Relaxed surfaces of PSi9Zr6Ge2 (P-1)

Miller indices refer to the conventional cell with roughly a = 5.2 Å, b = 5.2 Å, c = 22.8 Å, alpha = 91.1°, beta = 86.9°, gamma = 90.7°. A slab's termination, or an adsorbate's site, needn't be the most stable one. Unless it was free, the lattice is the bulk crystal's, which may come from another functional.

A (001) slab (4 Ge, 2 P, 18 Si and 12 Zr atoms), relaxed in r2SCAN:
36
Lattice="5.2258 0 0 0.0599 5.1843 0 0 0 36.2566" pbc="T T F"
P 1.117 4.559 7.575
Si 3.7 1.966 8.326
Zr 1.087 1.967 8.441
Zr 3.73 4.559 8.446
Si 2.377 0.669 10.602
Si 4.991 0.672 10.593
Si 2.409 3.261 10.593
Si 5.023 3.264 10.602
Zr 3.7 1.967 12.739
Zr 1.117 4.559 12.773
Si 1.087 1.966 13.56
Si 3.73 4.559 13.559
Si 2.377 0.669 15.095
Si 5.023 3.264 15.095
Zr 4.991 0.671 15.903
Zr 2.409 3.262 15.903
Ge 1.087 1.967 18.12
Ge 3.7 1.967 18.137
Ge 1.117 4.559 18.141
Ge 3.73 4.559 18.116
Zr 2.378 0.672 20.353
Zr 5.022 3.262 20.354
Si 4.99 0.67 21.162
Si 2.41 3.265 21.162
Si 3.7 1.967 22.697
Si 1.117 4.559 22.698
Zr 1.087 1.967 23.518
Zr 3.73 4.56 23.484
Si 2.378 0.672 25.664
Si 4.99 0.67 25.654
Si 2.41 3.265 25.654
Si 5.022 3.262 25.664
Zr 3.7 1.967 27.815
Zr 1.117 4.56 27.81
Si 1.087 1.967 27.931
P 3.73 4.56 28.682

A (001) slab with H added as an adsorbate (8 Ge, 1 H, 4 P, 36 Si and 24 Zr atoms), relaxed in r2SCAN with the first 40 atoms held:
73
Lattice="-5.1659 5.1843 0 -5.2857 -5.1843 0 0 0 36.2566" pbc="T T F"
P -9.395 -0.626 6.325
P -4.169 -0.626 6.325
Si -6.812 -3.218 7.076
Si -6.752 1.966 7.076
Zr -4.199 -3.218 7.191
Zr -6.782 -0.626 7.196
Zr -1.556 -0.626 7.196
Zr -4.139 1.967 7.191
Si -5.52 -4.513 9.343
Si -8.102 -1.923 9.343
Si -2.877 -1.923 9.343
Si -5.46 0.672 9.343
Si -5.488 -1.92 9.352
Si -8.075 0.669 9.352
Si -2.849 0.669 9.352
Si -5.428 3.264 9.352
Zr -6.811 -3.218 11.489
Zr -9.394 -0.626 11.523
Zr -4.168 -0.626 11.523
Zr -6.751 1.967 11.489
Si -4.198 -3.218 12.31
Si -6.781 -0.626 12.309
Si -1.556 -0.626 12.309
Si -4.138 1.966 12.31
Si -5.488 -1.92 13.845
Si -8.074 0.669 13.845
Si -2.848 0.669 13.845
Si -5.429 3.264 13.845
Zr -5.52 -4.513 14.653
Zr -8.103 -1.922 14.653
Zr -2.877 -1.922 14.653
Zr -5.46 0.671 14.653
Ge -6.811 -3.218 16.887
Ge -4.199 -3.217 16.87
Ge -9.394 -0.625 16.891
Ge -6.782 -0.625 16.866
Ge -4.169 -0.625 16.891
Ge -1.556 -0.625 16.866
Ge -6.751 1.967 16.887
Ge -4.139 1.967 16.87
Zr -5.491 -1.92 19.103
Zr -8.072 0.67 19.103
Zr -2.846 0.671 19.103
Zr -5.43 3.264 19.103
Si -5.52 -4.513 19.912
Si -8.102 -1.921 19.907
Si -2.877 -1.921 19.912
Si -5.46 0.671 19.907
Si -6.811 -3.217 21.444
Si -9.394 -0.625 21.444
Si -4.168 -0.625 21.444
Si -6.751 1.967 21.444
Zr -6.781 -0.625 22.212
Zr -1.556 -0.625 22.209
Zr -4.198 -3.217 22.258
Zr -4.138 1.967 22.255
Si -5.53 -4.523 24.389
Si -8.095 -1.914 24.383
Si -5.494 -1.917 24.389
Si -2.866 -1.911 24.389
Si -8.068 0.668 24.389
Si -5.467 0.664 24.384
Si -2.838 0.663 24.393
Si -5.438 3.272 24.393
Zr -6.81 -3.176 26.534
Zr -9.351 -0.624 26.532
Zr -4.21 -0.625 26.532
Zr -6.752 1.927 26.534
Si -4.198 -3.217 26.937
Si -4.138 1.968 26.917
P -6.78 -0.625 27.332
P -1.554 -0.625 27.494
H -1.554 -0.625 28.915

A (001) slab with H added as an adsorbate (8 Ge, 1 H, 4 P, 36 Si and 24 Zr atoms), relaxed in r2SCAN with the first 40 atoms held:
73
Lattice="-5.1659 5.1843 0 -5.2857 -5.1843 0 0 0 36.2566" pbc="T T F"
P -9.395 -0.626 6.325
P -4.169 -0.626 6.325
Si -6.812 -3.218 7.076
Si -6.752 1.966 7.076
Zr -4.199 -3.218 7.191
Zr -6.782 -0.626 7.196
Zr -1.556 -0.626 7.196
Zr -4.139 1.967 7.191
Si -5.52 -4.513 9.343
Si -8.102 -1.923 9.343
Si -2.877 -1.923 9.343
Si -5.46 0.672 9.343
Si -5.488 -1.92 9.352
Si -8.075 0.669 9.352
Si -2.849 0.669 9.352
Si -5.428 3.264 9.352
Zr -6.811 -3.218 11.489
Zr -9.394 -0.626 11.523
Zr -4.168 -0.626 11.523
Zr -6.751 1.967 11.489
Si -4.198 -3.218 12.31
Si -6.781 -0.626 12.309
Si -1.556 -0.626 12.309
Si -4.138 1.966 12.31
Si -5.488 -1.92 13.845
Si -8.074 0.669 13.845
Si -2.848 0.669 13.845
Si -5.429 3.264 13.845
Zr -5.52 -4.513 14.653
Zr -8.103 -1.922 14.653
Zr -2.877 -1.922 14.653
Zr -5.46 0.671 14.653
Ge -6.811 -3.218 16.887
Ge -4.199 -3.217 16.87
Ge -9.394 -0.625 16.891
Ge -6.782 -0.625 16.866
Ge -4.169 -0.625 16.891
Ge -1.556 -0.625 16.866
Ge -6.751 1.967 16.887
Ge -4.139 1.967 16.87
Zr -5.49 -1.922 19.103
Zr -8.074 0.672 19.103
Zr -2.847 0.671 19.103
Zr -5.431 3.263 19.103
Si -5.522 -4.515 19.911
Si -8.101 -1.92 19.909
Si -2.875 -1.919 19.911
Si -5.462 0.669 19.91
Si -6.813 -3.218 21.446
Si -9.396 -0.627 21.446
Si -4.168 -0.624 21.446
Si -6.75 1.968 21.446
Zr -4.199 -3.217 22.236
Zr -6.782 -0.625 22.236
Zr -1.556 -0.625 22.241
Zr -4.139 1.967 22.236
Si -5.508 -4.502 24.394
Si -8.109 -1.927 24.383
Si -5.48 -1.932 24.402
Si -2.89 -1.933 24.394
Si -8.084 0.681 24.402
Si -5.455 0.676 24.383
Si -2.856 0.678 24.388
Si -5.422 3.256 24.388
Zr -6.787 -3.217 26.543
Zr -4.17 -0.654 26.536
Zr -9.393 -0.596 26.536
Zr -6.776 1.967 26.543
Si -4.139 1.967 26.711
P -6.782 -0.625 27.266
P -1.556 -0.625 27.262
Si -4.199 -3.217 27.625
H -4.197 -3.217 29.132

A (001) slab with S added as an adsorbate (8 Ge, 4 P, 1 S, 36 Si and 24 Zr atoms), relaxed in r2SCAN with the first 40 atoms held:
73
Lattice="-5.1659 5.1843 0 -5.2857 -5.1843 0 0 0 36.2566" pbc="T T F"
P -9.395 -0.626 6.325
P -4.169 -0.626 6.325
Si -6.812 -3.218 7.076
Si -6.752 1.966 7.076
Zr -4.199 -3.218 7.191
Zr -6.782 -0.626 7.196
Zr -1.556 -0.626 7.196
Zr -4.139 1.967 7.191
Si -5.52 -4.513 9.343
Si -8.102 -1.923 9.343
Si -2.877 -1.923 9.343
Si -5.46 0.672 9.343
Si -5.488 -1.92 9.352
Si -8.075 0.669 9.352
Si -2.849 0.669 9.352
Si -5.428 3.264 9.352
Zr -6.811 -3.218 11.489
Zr -9.394 -0.626 11.523
Zr -4.168 -0.626 11.523
Zr -6.751 1.967 11.489
Si -4.198 -3.218 12.31
Si -6.781 -0.626 12.309
Si -1.556 -0.626 12.309
Si -4.138 1.966 12.31
Si -5.488 -1.92 13.845
Si -8.074 0.669 13.845
Si -2.848 0.669 13.845
Si -5.429 3.264 13.845
Zr -5.52 -4.513 14.653
Zr -8.103 -1.922 14.653
Zr -2.877 -1.922 14.653
Zr -5.46 0.671 14.653
Ge -6.811 -3.218 16.887
Ge -4.199 -3.217 16.87
Ge -9.394 -0.625 16.891
Ge -6.782 -0.625 16.866
Ge -4.169 -0.625 16.891
Ge -1.556 -0.625 16.866
Ge -6.751 1.967 16.887
Ge -4.139 1.967 16.87
Zr -5.49 -1.922 19.103
Zr -8.074 0.672 19.108
Zr -2.849 0.673 19.104
Zr -5.429 3.262 19.105
Si -5.523 -4.515 19.914
Si -8.1 -1.92 19.915
Si -2.876 -1.919 19.915
Si -5.462 0.668 19.914
Si -6.81 -3.218 21.45
Si -4.169 -0.627 21.45
Si -6.751 1.968 21.449
Si -9.396 -0.626 21.45
Zr -4.203 -3.214 22.249
Zr -6.779 -0.627 22.232
Zr -1.556 -0.626 22.243
Zr -4.133 1.961 22.252
Si -5.526 -4.512 24.386
Si -8.087 -1.929 24.394
Si -5.483 -1.929 24.396
Si -2.881 -1.915 24.387
Si -8.075 0.674 24.38
Si -5.453 0.657 24.394
Si -2.855 0.678 24.411
Si -5.43 3.261 24.401
Zr -9.333 -0.611 26.513
Zr -6.771 1.905 26.52
Zr -6.843 -3.227 26.577
Zr -4.159 -0.591 26.571
Si -4.235 -3.181 26.874
P -1.496 -0.687 27.076
P -6.811 -0.601 27.392
Si -4.22 2.048 27.435
S -3.049 0.866 28.699

A (001) slab with S added as an adsorbate (8 Ge, 4 P, 1 S, 36 Si and 24 Zr atoms), relaxed in r2SCAN with the first 40 atoms held:
73
Lattice="-5.1659 5.1843 0 -5.2857 -5.1843 0 0 0 36.2566" pbc="T T F"
P -9.395 -0.626 6.325
P -4.169 -0.626 6.325
Si -6.812 -3.218 7.076
Si -6.752 1.966 7.076
Zr -4.199 -3.218 7.191
Zr -6.782 -0.626 7.196
Zr -1.556 -0.626 7.196
Zr -4.139 1.967 7.191
Si -5.52 -4.513 9.343
Si -8.102 -1.923 9.343
Si -2.877 -1.923 9.343
Si -5.46 0.672 9.343
Si -5.488 -1.92 9.352
Si -8.075 0.669 9.352
Si -2.849 0.669 9.352
Si -5.428 3.264 9.352
Zr -6.811 -3.218 11.489
Zr -9.394 -0.626 11.523
Zr -4.168 -0.626 11.523
Zr -6.751 1.967 11.489
Si -4.198 -3.218 12.31
Si -6.781 -0.626 12.309
Si -1.556 -0.626 12.309
Si -4.138 1.966 12.31
Si -5.488 -1.92 13.845
Si -8.074 0.669 13.845
Si -2.848 0.669 13.845
Si -5.429 3.264 13.845
Zr -5.52 -4.513 14.653
Zr -8.103 -1.922 14.653
Zr -2.877 -1.922 14.653
Zr -5.46 0.671 14.653
Ge -6.811 -3.218 16.887
Ge -4.199 -3.217 16.87
Ge -9.394 -0.625 16.891
Ge -6.782 -0.625 16.866
Ge -4.169 -0.625 16.891
Ge -1.556 -0.625 16.866
Ge -6.751 1.967 16.887
Ge -4.139 1.967 16.87
Zr -5.492 -1.921 19.104
Zr -8.073 0.67 19.104
Zr -2.845 0.67 19.104
Zr -5.432 3.265 19.104
Si -5.521 -4.514 19.913
Si -8.103 -1.921 19.91
Si -2.877 -1.92 19.921
Si -5.46 0.671 19.922
Si -6.815 -3.22 21.448
Si -9.399 -0.627 21.449
Si -4.168 -0.624 21.459
Si -6.751 1.969 21.457
Zr -6.788 -0.63 22.231
Zr -4.206 -3.222 22.253
Zr -1.557 -0.626 22.25
Zr -4.132 1.974 22.253
Si -5.512 -4.504 24.412
Si -8.109 -1.926 24.391
Si -5.508 -1.927 24.402
Si -2.884 -1.926 24.395
Si -8.08 0.658 24.403
Si -5.46 0.674 24.376
Si -2.842 0.674 24.399
Si -5.427 3.269 24.399
Zr -4.227 -0.612 26.513
Zr -6.738 1.911 26.521
Zr -6.779 -3.221 26.59
Zr -9.4 -0.588 26.582
Si -4.105 2.003 26.874
P -1.613 -0.68 27.084
Si -4.117 -3.135 27.429
P -6.75 -0.596 27.389
S -5.278 -4.282 28.722

A (001) slab (8 Ge, 4 P, 36 Si and 24 Zr atoms), relaxed in r2SCAN with the first 40 atoms held:
72
Lattice="-5.1659 5.1843 0 -5.2857 -5.1843 0 0 0 36.2566" pbc="T T F"
P -9.395 -0.626 6.325
P -4.169 -0.626 6.325
Si -6.812 -3.218 7.076
Si -6.752 1.966 7.076
Zr -4.199 -3.218 7.191
Zr -6.782 -0.626 7.196
Zr -1.556 -0.626 7.196
Zr -4.139 1.967 7.191
Si -5.52 -4.513 9.343
Si -8.102 -1.923 9.343
Si -2.877 -1.923 9.343
Si -5.46 0.672 9.343
Si -5.488 -1.92 9.352
Si -8.075 0.669 9.352
Si -2.849 0.669 9.352
Si -5.428 3.264 9.352
Zr -6.811 -3.218 11.489
Zr -9.394 -0.626 11.523
Zr -4.168 -0.626 11.523
Zr -6.751 1.967 11.489
Si -4.198 -3.218 12.31
Si -6.781 -0.626 12.309
Si -1.556 -0.626 12.309
Si -4.138 1.966 12.31
Si -5.488 -1.92 13.845
Si -8.074 0.669 13.845
Si -2.848 0.669 13.845
Si -5.429 3.264 13.845
Zr -5.52 -4.513 14.653
Zr -8.103 -1.922 14.653
Zr -2.877 -1.922 14.653
Zr -5.46 0.671 14.653
Ge -6.811 -3.218 16.887
Ge -4.199 -3.217 16.87
Ge -9.394 -0.625 16.891
Ge -6.782 -0.625 16.866
Ge -4.169 -0.625 16.891
Ge -1.556 -0.625 16.866
Ge -6.751 1.967 16.887
Ge -4.139 1.967 16.87
Zr -5.491 -1.92 19.105
Zr -8.072 0.67 19.105
Zr -2.846 0.67 19.105
Zr -5.431 3.264 19.105
Si -5.521 -4.514 19.912
Si -8.102 -1.921 19.912
Si -2.876 -1.921 19.912
Si -5.461 0.67 19.912
Si -6.811 -3.217 21.445
Si -9.395 -0.625 21.445
Si -4.169 -0.625 21.445
Si -6.752 1.967 21.445
Zr -6.782 -0.625 22.224
Zr -1.556 -0.625 22.224
Zr -4.199 -3.217 22.261
Zr -4.139 1.967 22.262
Si -5.524 -4.518 24.4
Si -8.1 -1.917 24.4
Si -5.493 -1.918 24.403
Si -2.873 -1.916 24.4
Si -8.07 0.668 24.403
Si -5.464 0.668 24.4
Si -2.845 0.668 24.403
Si -5.433 3.266 24.404
Zr -9.395 -0.625 26.55
Zr -4.168 -0.625 26.549
Zr -6.812 -3.218 26.553
Si -4.199 -3.217 26.622
Zr -6.752 1.968 26.553
Si -4.139 1.967 26.626
P -6.781 -0.625 27.433
P -1.556 -0.625 27.435
